Relaxed structures: R-3m Sb(0001) on P213 PtAl(111)

7 cells of Sb(0001) on 3 of PtAl(111), with [41-50] along [1-21]; the film is strained by +4.1% and +4.1% in the plane and −5.7% along its normal. The learned potential PET-MAD placed the film on the substrate, for up to three pairs of terminations. DFT then relaxed up to 6 Å on each side of the interface, with the rest of the substrate held and the rest of the film rigid, and the same atoms of each slab alone.

The interface (Al60Pt60Sb56), relaxed in r2SCAN+rVV10:
176
Lattice="0 11.9269 0 -10.329 -5.9635 0 0 0 40.32" pbc="T T F"
Al -8.5 -2.278 6.948
Al -4.101 -0.255 6.947
Al -8.054 2.539 6.944
Al -1.168 2.539 6.944
Al -5.056 3.686 6.948
Al -7.544 5.708 6.947
Al -0.658 5.708 6.947
Al -4.611 8.502 6.944
Al -1.613 9.649 6.948
Pt -9.292 -4.555 7.594
Pt -6.186 -1.606 7.594
Pt -8.625 0.196 7.595
Pt -1.739 0.196 7.595
Pt -5.849 1.409 7.594
Pt -9.629 4.358 7.594
Pt -2.743 4.358 7.594
Pt -5.182 6.159 7.595
Pt -2.406 7.372 7.594
Al -6.886 -3.975 8.436
Al -3.443 1.989 8.436
Al 0 7.952 8.436
Pt -6.885 3.975 8.806
Pt 0.001 3.975 8.806
Pt -3.442 9.938 8.806
Al -7.943 -1.354 9.616
Al -5.185 -0.236 9.616
Al -7.533 1.591 9.616
Al -0.647 1.591 9.616
Al -4.5 4.609 9.616
Al -8.628 5.728 9.616
Al -1.742 5.728 9.616
Al -4.09 7.555 9.616
Al -1.057 10.573 9.616
Pt -8.585 -3.745 10.471
Pt -5.84 -2.62 10.472
Pt -9.68 0.403 10.472
Pt -2.794 0.403 10.472
Pt -5.141 2.219 10.471
Pt -9.283 3.343 10.472
Pt -2.397 3.343 10.472
Pt -6.237 6.366 10.472
Pt -1.698 8.182 10.471
Al -3.446 -1.989 11.35
Al -6.889 3.974 11.35
Al -0.003 3.974 11.35
Pt -10.328 -5.963 11.549
Pt -6.885 0.001 11.549
Pt -3.442 5.964 11.549
Al -7.534 -2.362 12.411
Al -4.516 0.62 12.411
Al -8.607 1.742 12.411
Al -1.722 1.742 12.411
Al -4.091 3.602 12.411
Al -7.959 6.583 12.411
Al -1.073 6.583 12.411
Al -5.165 7.706 12.411
Al -0.648 9.565 12.411
Pt -9.675 -3.598 13.285
Pt -5.165 -1.749 13.285
Pt -9.262 -0.616 13.285
Pt -2.376 -0.616 13.285
Pt -6.232 2.366 13.285
Pt -8.607 4.214 13.285
Pt -1.722 4.214 13.285
Pt -5.819 5.347 13.285
Pt -2.789 8.329 13.285
Al -6.886 0 14.164
Al 0 0 14.164
Al -3.443 5.964 14.164
Pt -6.886 -3.976 14.353
Pt -3.443 1.988 14.353
Pt 0 7.951 14.353
Al -8.585 -2.233 15.21
Al -4.094 -0.362 15.219
Al -7.957 2.594 15.201
Al -1.084 2.598 15.222
Al -5.151 3.726 15.222
Al -7.546 5.605 15.208
Al -0.659 5.587 15.203
Al -4.527 8.552 15.209
Al -1.717 9.703 15.202
Pt -9.279 -4.588 16.13
Pt -6.218 -1.599 16.132
Pt -8.591 0.249 16.08
Pt -1.722 0.251 16.134
Pt -5.809 1.367 16.134
Pt -2.798 4.345 16.131
Pt -9.696 4.36 16.081
Pt -5.164 6.187 16.125
Pt -2.372 7.311 16.078
Al -10.326 1.988 16.926
Al -6.888 -3.972 16.981
Al -3.442 1.988 17.027
Pt -10.312 -1.962 17.084
Pt -6.92 3.967 17.081
Pt -3.428 9.912 17.084
Al -7.908 -1.31 18.023
Al -8.688 5.725 18.02
Al -4.068 7.5 18.021
Al -5.13 -0.251 18.113
Al -7.519 1.576 18.08
Al -0.666 1.645 18.114
Al -4.539 4.561 18.108
Al -1.764 5.716 18.077
Al -1.056 10.587 18.073
Pt -8.608 -3.636 18.927
Pt -5.725 -2.664 18.933
Pt -9.691 0.404 18.875
Pt -9.286 3.33 18.889
Pt -6.333 6.292 18.914
Pt -1.702 8.184 18.863
Pt -2.768 0.378 18.973
Pt -5.183 2.206 18.965
Pt -2.389 3.381 18.973
Al -6.958 3.908 19.608
Al -0.025 4.072 19.614
Al -3.34 9.912 19.62
Pt -0.019 0.03 19.949
Pt -3.48 5.924 19.95
Pt -6.84 -0.008 19.951
Sb -7.848 -2.149 21.045
Sb -7.983 6.221 21.036
Sb -0.031 7.933 20.975
Sb -4.811 7.876 21.055
Sb -3.076 -0.039 21.605
Sb -5.402 2.68 21.596
Sb -1.86 3.32 21.6
Sb -8.04 3.597 22.413
Sb -10.085 -0.839 22.468
Sb -2.571 9.161 22.475
Sb -5.902 0.074 22.573
Sb -0.551 0.813 22.553
Sb -3.893 5.05 22.552
Sb -6.887 -3.966 23.124
Sb -9.384 -3.057 24.781
Sb -4.841 -2.266 24.769
Sb -7.85 1.124 24.822
Sb -6.433 5.344 24.771
Sb -2.004 6.244 24.825
Sb -0.498 10.546 24.832
Sb -3.454 1.999 24.856
Sb -7.393 -1.409 26.27
Sb -2.966 -0.557 26.27
Sb -5.917 2.851 26.27
Sb -1.49 3.703 26.27
Sb -8.868 6.259 26.27
Sb -4.441 7.111 26.27
Sb -0.015 7.962 26.27
Sb -6.902 -3.966 28.388
Sb -9.854 -0.559 28.388
Sb -5.427 0.293 28.388
Sb -1 1.145 28.388
Sb -8.378 3.701 28.388
Sb -3.951 4.553 28.388
Sb -2.476 8.813 28.388
Sb -9.363 -3.114 29.804
Sb -4.936 -2.262 29.804
Sb -7.887 1.145 29.804
Sb -3.46 1.997 29.804
Sb -6.411 5.405 29.804
Sb -1.985 6.257 29.804
Sb -0.509 10.517 29.804
Sb -7.399 -1.407 32.042
Sb -2.972 -0.555 32.042
Sb -5.923 2.853 32.042
Sb -1.496 3.705 32.042
Sb -8.874 6.261 32.042
Sb -4.448 7.112 32.042
Sb -0.021 7.964 32.042
Sb -6.905 -3.961 33.461
Sb -9.856 -0.553 33.461
Sb -5.429 0.299 33.461
Sb -1.002 1.151 33.461
Sb -8.38 3.706 33.461
Sb -3.953 4.558 33.461
Sb -2.478 8.818 33.461

The strained slab of R-3m Sb(0001) alone (Sb56), relaxed in r2SCAN+rVV10:
56
Lattice="0 11.9269 0 -10.329 -5.9635 0 0 0 25.6" pbc="T T F"
Sb -7.379 -1.428 6.635
Sb -2.953 -0.576 6.635
Sb -5.904 2.832 6.635
Sb -1.477 3.684 6.635
Sb -8.855 6.24 6.635
Sb -4.428 7.091 6.635
Sb -0.001 7.943 6.635
Sb -9.841 -0.573 8.093
Sb -5.414 0.279 8.093
Sb -0.987 1.131 8.093
Sb -8.365 3.687 8.093
Sb -3.938 4.539 8.093
Sb -6.889 7.947 8.093
Sb -2.463 8.798 8.093
Sb -9.338 -3.136 10.316
Sb -4.911 -2.284 10.316
Sb -7.862 1.124 10.316
Sb -3.436 1.976 10.316
Sb -6.387 5.383 10.316
Sb -1.96 6.235 10.316
Sb -0.485 10.495 10.316
Sb -7.376 -1.425 11.745
Sb -2.949 -0.573 11.745
Sb -10.327 1.983 11.745
Sb -5.9 2.834 11.745
Sb -1.474 3.687 11.745
Sb -8.852 6.242 11.745
Sb -4.425 7.094 11.745
Sb -9.837 -0.575 13.862
Sb -5.41 0.277 13.862
Sb -0.984 1.129 13.862
Sb -8.361 3.685 13.862
Sb -3.935 4.537 13.862
Sb -6.886 7.944 13.862
Sb -2.459 8.796 13.862
Sb -9.346 -3.131 15.278
Sb -4.919 -2.279 15.278
Sb -7.87 1.129 15.278
Sb -3.444 1.981 15.278
Sb -6.395 5.389 15.278
Sb -1.968 6.241 15.278
Sb -0.493 10.5 15.278
Sb -7.382 -1.423 17.517
Sb -2.955 -0.571 17.517
Sb -5.907 2.836 17.517
Sb -1.48 3.688 17.517
Sb -8.858 6.244 17.517
Sb -4.431 7.096 17.517
Sb -0.004 7.948 17.517
Sb -6.888 -3.977 18.936
Sb -9.839 -0.57 18.936
Sb -5.412 0.282 18.936
Sb -0.986 1.134 18.936
Sb -8.364 3.69 18.936
Sb -3.937 4.542 18.936
Sb -2.461 8.801 18.936

The interface (Al60Pt60Sb56), relaxed in r2SCAN+rVV10:
176
Lattice="0 11.9269 0 -10.329 -5.9635 0 0 0 40.32" pbc="T T F"
Al -6.885 -3.968 6.52
Al -10.328 1.996 6.52
Al -3.442 1.996 6.52
Pt -3.445 -1.986 6.829
Pt -6.888 3.977 6.829
Pt -0.002 3.977 6.829
Al -8.039 -1.416 7.513
Al -5.079 -0.287 7.515
Al -7.539 1.713 7.515
Al -0.653 1.713 7.515
Al -4.596 4.547 7.513
Al -8.522 5.677 7.515
Al -1.636 5.677 7.515
Al -4.096 7.676 7.515
Al -1.153 10.511 7.513
Pt -8.623 -3.841 8.288
Pt -5.906 -2.533 8.291
Pt -9.573 0.422 8.286
Pt -2.687 0.422 8.286
Pt -5.18 2.122 8.288
Pt -9.349 3.431 8.291
Pt -2.463 3.431 8.291
Pt -6.13 6.386 8.286
Pt -1.737 8.085 8.288
Al -3.446 -1.987 9.26
Al -6.889 3.976 9.26
Al -0.003 3.976 9.26
Pt -6.885 0.002 9.389
Pt 0.001 0.002 9.389
Pt -3.442 5.966 9.389
Al -7.544 -2.368 10.298
Al -4.505 0.618 10.296
Al -8.611 1.754 10.297
Al -1.725 1.754 10.297
Al -4.101 3.596 10.298
Al -7.948 6.582 10.296
Al -1.062 6.582 10.296
Al -5.168 7.718 10.297
Al -0.658 9.559 10.298
Pt -9.672 -3.599 11.141
Pt -5.168 -1.749 11.141
Pt -9.263 -0.612 11.14
Pt -2.377 -0.612 11.14
Pt -6.229 2.365 11.141
Pt -8.611 4.214 11.141
Pt -1.725 4.214 11.141
Pt -5.82 5.351 11.14
Pt -2.786 8.328 11.141
Al -6.886 0 12.02
Al 0 0 12.02
Al -3.443 5.964 12.02
Pt -6.886 -3.976 12.209
Pt -3.443 1.988 12.209
Pt 0 7.951 12.209
Al -8.607 -2.233 13.078
Al -4.091 -0.374 13.078
Al -7.959 2.608 13.078
Al -1.073 2.608 13.078
Al -5.165 3.73 13.078
Al -7.534 5.589 13.078
Al -0.648 5.589 13.078
Al -4.516 8.571 13.078
Al -1.722 9.694 13.078
Pt -9.262 -4.592 13.952
Pt -6.232 -1.61 13.952
Pt -8.607 0.239 13.952
Pt -1.722 0.239 13.952
Pt -5.819 1.372 13.952
Pt -9.675 4.353 13.952
Pt -2.789 4.353 13.952
Pt -5.165 6.202 13.952
Pt -2.376 7.335 13.952
Al -6.874 -3.963 14.828
Al -3.437 1.972 14.828
Al -0.019 7.956 14.828
Pt -3.444 -1.988 15.031
Pt -6.885 3.975 14.984
Pt 0.001 3.976 14.974
Al -7.963 -1.347 15.895
Al -5.154 -0.251 15.894
Al -7.54 1.616 15.89
Al -0.635 1.604 15.896
Al -4.518 4.596 15.891
Al -8.61 5.716 15.892
Al -1.74 5.706 15.895
Al -4.101 7.592 15.893
Al -1.087 10.549 15.895
Pt -8.589 -3.729 16.699
Pt -9.7 0.398 16.704
Pt -5.163 2.217 16.743
Pt -2.382 3.338 16.705
Pt -5.826 -2.578 16.789
Pt -2.774 0.371 16.788
Pt -9.281 3.356 16.752
Pt -6.235 6.356 16.752
Pt -1.75 8.174 16.785
Al -10.326 -1.989 17.565
Al -6.889 3.975 17.582
Al -3.446 -1.989 17.741
Pt -6.88 0.03 17.833
Pt -10.311 5.93 17.835
Pt -3.481 5.957 17.834
Al -4.512 0.532 18.651
Al -8.551 1.711 18.703
Al -4.087 3.661 18.698
Al -8.022 6.548 18.7
Al -5.099 7.759 18.653
Al -0.733 9.593 18.657
Al -7.535 -2.22 18.756
Al -1.602 1.657 18.758
Al -1.203 6.508 18.755
Pt -9.488 -3.546 19.4
Pt -9.405 -0.48 19.398
Pt -1.763 4.014 19.399
Pt -6.062 2.408 19.487
Pt -8.66 4.049 19.494
Pt -5.942 5.473 19.49
Pt -5.253 -1.817 19.668
Pt -2.405 -0.521 19.676
Pt -2.695 8.278 19.666
Sb -5.647 0.493 21.286
Sb -4.49 6.797 21.293
Sb -0.203 10.62 21.288
Sb -6.887 3.978 21.568
Sb -8.559 -3.623 21.788
Sb -9.783 0.365 21.79
Sb -2.291 3.265 21.792
Sb -5.806 -2.744 22.146
Sb -1.601 8.272 22.139
Sb -2.926 0.441 22.154
Sb -7.591 1.429 23.3
Sb -4.31 4.637 23.287
Sb -8.731 5.864 23.282
Sb -10.317 -1.981 23.414
Sb -7.864 -1.053 25.235
Sb -0.412 1.374 25.23
Sb -2.043 5.642 25.227
Sb -3.43 9.941 25.218
Sb -4.899 2.278 25.272
Sb -9.335 3.103 25.265
Sb -6.401 6.536 25.267
Sb -8.357 -3.69 26.702
Sb -5.406 -0.283 26.702
Sb -9.833 0.569 26.702
Sb -2.455 3.125 26.702
Sb -6.882 3.977 26.702
Sb -3.931 7.385 26.702
Sb -0.98 10.792 26.702
Sb -5.897 -2.836 28.82
Sb -10.324 -1.984 28.82
Sb -2.946 0.572 28.82
Sb -7.373 1.423 28.82
Sb -4.422 4.831 28.82
Sb -8.848 5.683 28.82
Sb -1.471 8.239 28.82
Sb -3.439 -1.984 30.236
Sb -7.865 -1.132 30.236
Sb -0.487 1.424 30.236
Sb -4.914 2.276 30.236
Sb -9.341 3.128 30.236
Sb -1.963 5.684 30.236
Sb -6.39 6.536 30.236
Sb -8.362 -3.686 32.474
Sb -5.411 -0.278 32.474
Sb -9.838 0.574 32.474
Sb -2.46 3.129 32.474
Sb -6.887 3.981 32.474
Sb -3.935 7.389 32.474
Sb -0.984 10.797 32.474
Sb -5.903 -2.837 33.894
Sb -2.952 0.571 33.894
Sb -7.378 1.423 33.894
Sb -0.001 3.978 33.894
Sb -4.427 4.83 33.894
Sb -8.854 5.682 33.894
Sb -1.476 8.238 33.894

The interface (Al60Pt60Sb56), relaxed in r2SCAN+rVV10:
176
Lattice="0 11.9269 0 -10.329 -5.9635 0 0 0 40.32" pbc="T T F"
Pt -6.887 -3.977 6.556
Pt -3.444 1.987 6.556
Pt -0.001 7.95 6.556
Al -8.504 -2.253 7.166
Al -4.122 -0.269 7.171
Al -8.029 2.531 7.165
Al -1.143 2.531 7.165
Al -5.061 3.71 7.166
Al -7.565 5.694 7.171
Al -0.679 5.694 7.171
Al -4.586 8.495 7.165
Al -1.618 9.674 7.166
Pt -9.373 -4.562 7.952
Pt -6.152 -1.528 7.951
Pt -8.577 0.131 7.951
Pt -1.691 0.131 7.951
Pt -5.93 1.401 7.952
Pt -9.595 4.436 7.951
Pt -2.709 4.436 7.951
Pt -5.134 6.095 7.951
Pt -2.487 7.365 7.952
Al -6.888 -3.976 8.935
Al -3.445 1.987 8.935
Al -0.002 7.951 8.935
Pt -3.442 -1.986 9.031
Pt -6.885 3.977 9.031
Pt 0.001 3.977 9.031
Al -7.946 -1.355 9.929
Al -5.181 -0.237 9.929
Al -7.533 1.598 9.93
Al -0.647 1.598 9.93
Al -4.503 4.608 9.929
Al -8.624 5.726 9.929
Al -1.738 5.727 9.929
Al -4.09 7.561 9.93
Al -1.06 10.571 9.929
Pt -8.606 -3.73 10.804
Pt -5.817 -2.608 10.805
Pt -9.681 0.378 10.806
Pt -2.795 0.379 10.806
Pt -5.163 2.233 10.804
Pt -9.26 3.355 10.805
Pt -2.374 3.355 10.805
Pt -6.238 6.342 10.806
Pt -1.72 8.197 10.804
Al -3.443 -1.988 11.673
Al -6.886 3.976 11.673
Al 0 3.976 11.673
Pt -6.886 0 11.862
Pt 0 0 11.862
Pt -3.443 5.964 11.862
Al -7.534 -2.362 12.731
Al -4.516 0.62 12.731
Al -8.607 1.742 12.731
Al -1.722 1.742 12.731
Al -4.091 3.602 12.731
Al -7.959 6.583 12.731
Al -1.073 6.583 12.731
Al -5.165 7.706 12.731
Al -0.648 9.565 12.731
Pt -9.675 -3.598 13.605
Pt -5.165 -1.749 13.605
Pt -9.262 -0.616 13.605
Pt -2.376 -0.616 13.605
Pt -6.232 2.366 13.605
Pt -8.607 4.214 13.605
Pt -1.722 4.214 13.605
Pt -5.819 5.347 13.605
Pt -2.789 8.329 13.605
Al -6.886 0 14.484
Al 0 0 14.484
Al -3.443 5.964 14.484
Pt -10.327 1.985 14.688
Pt -3.44 1.983 14.659
Pt -6.882 7.946 14.682
Al -8.588 -2.228 15.53
Al -4.098 -0.373 15.518
Al -7.973 2.59 15.533
Al -1.07 2.594 15.519
Al -5.148 3.735 15.518
Al -7.541 5.59 15.532
Al -0.649 5.604 15.534
Al -4.51 8.555 15.531
Al -1.695 9.686 15.532
Pt -9.238 -4.604 16.437
Pt -6.242 -1.627 16.438
Pt -8.601 0.241 16.442
Pt -1.698 0.23 16.394
Pt -5.826 1.357 16.391
Pt -9.676 4.347 16.447
Pt -2.788 4.364 16.396
Pt -5.157 6.218 16.437
Pt -2.362 7.33 16.441
Al -3.432 1.983 17.255
Al -6.877 7.944 17.326
Pt -10.319 -1.995 17.397
Al -10.318 1.98 17.377
Pt -6.88 3.969 17.396
Pt -3.432 9.937 17.394
Al -5.116 -0.265 18.328
Al -0.648 1.645 18.33
Al -4.534 4.556 18.328
Al -7.997 -1.393 18.411
Al -7.58 1.625 18.387
Al -8.564 5.673 18.416
Al -1.664 5.746 18.389
Al -4.076 7.624 18.407
Al -1.052 10.492 18.393
Pt -2.648 0.384 19.142
Pt -5.206 2.1 19.134
Pt -2.438 3.456 19.147
Pt -8.652 -3.858 19.256
Pt -5.871 -2.509 19.257
Pt -9.605 0.333 19.293
Pt -9.25 3.416 19.299
Pt -6.099 6.333 19.259
Pt -1.777 8.147 19.286
Al -3.406 -1.883 19.935
Al -6.782 3.882 19.936
Al -0.097 3.925 19.94
Sb -6.859 7.937 21.316
Sb -1.692 0.451 21.546
Sb -5.588 1.224 21.541
Sb -2.992 4.232 21.552
Sb -9.066 -0.399 21.817
Sb -8.879 4.213 21.83
Sb -2.644 8.037 21.82
Sb -9.76 -3.729 21.926
Sb -5.166 -1.618 21.938
Sb -5.681 5.27 21.953
Sb -7.887 1.863 23.164
Sb -1.263 5.896 23.167
Sb -1.104 10.057 23.168
Sb -3.418 1.97 23.289
Sb -7.347 -1.441 25.379
Sb -2.915 -0.614 25.403
Sb -10.293 1.952 25.428
Sb -5.877 2.804 25.408
Sb -1.435 3.655 25.399
Sb -8.837 6.197 25.378
Sb -4.381 7.055 25.376
Sb -9.807 -0.602 26.852
Sb -5.381 0.25 26.852
Sb -0.954 1.101 26.852
Sb -8.332 3.657 26.852
Sb -3.905 4.509 26.852
Sb -6.856 7.917 26.852
Sb -2.429 8.769 26.852
Sb -9.317 -3.16 28.969
Sb -4.891 -2.308 28.969
Sb -7.842 1.1 28.969
Sb -3.415 1.952 28.969
Sb -6.366 5.359 28.969
Sb -1.939 6.211 28.969
Sb -0.464 10.471 28.969
Sb -7.351 -1.456 30.385
Sb -2.924 -0.604 30.385
Sb -10.302 1.952 30.385
Sb -5.875 2.804 30.385
Sb -1.448 3.656 30.385
Sb -8.826 6.211 30.385
Sb -4.399 7.063 30.385
Sb -9.814 -0.6 32.624
Sb -5.387 0.251 32.624
Sb -0.96 1.103 32.624
Sb -8.338 3.659 32.624
Sb -3.911 4.511 32.624
Sb -6.862 7.919 32.624
Sb -2.436 8.771 32.624
Sb -9.319 -3.155 34.043
Sb -4.893 -2.303 34.043
Sb -7.844 1.105 34.043
Sb -3.417 1.957 34.043
Sb -6.368 5.365 34.043
Sb -1.942 6.217 34.043
Sb -0.466 10.476 34.043
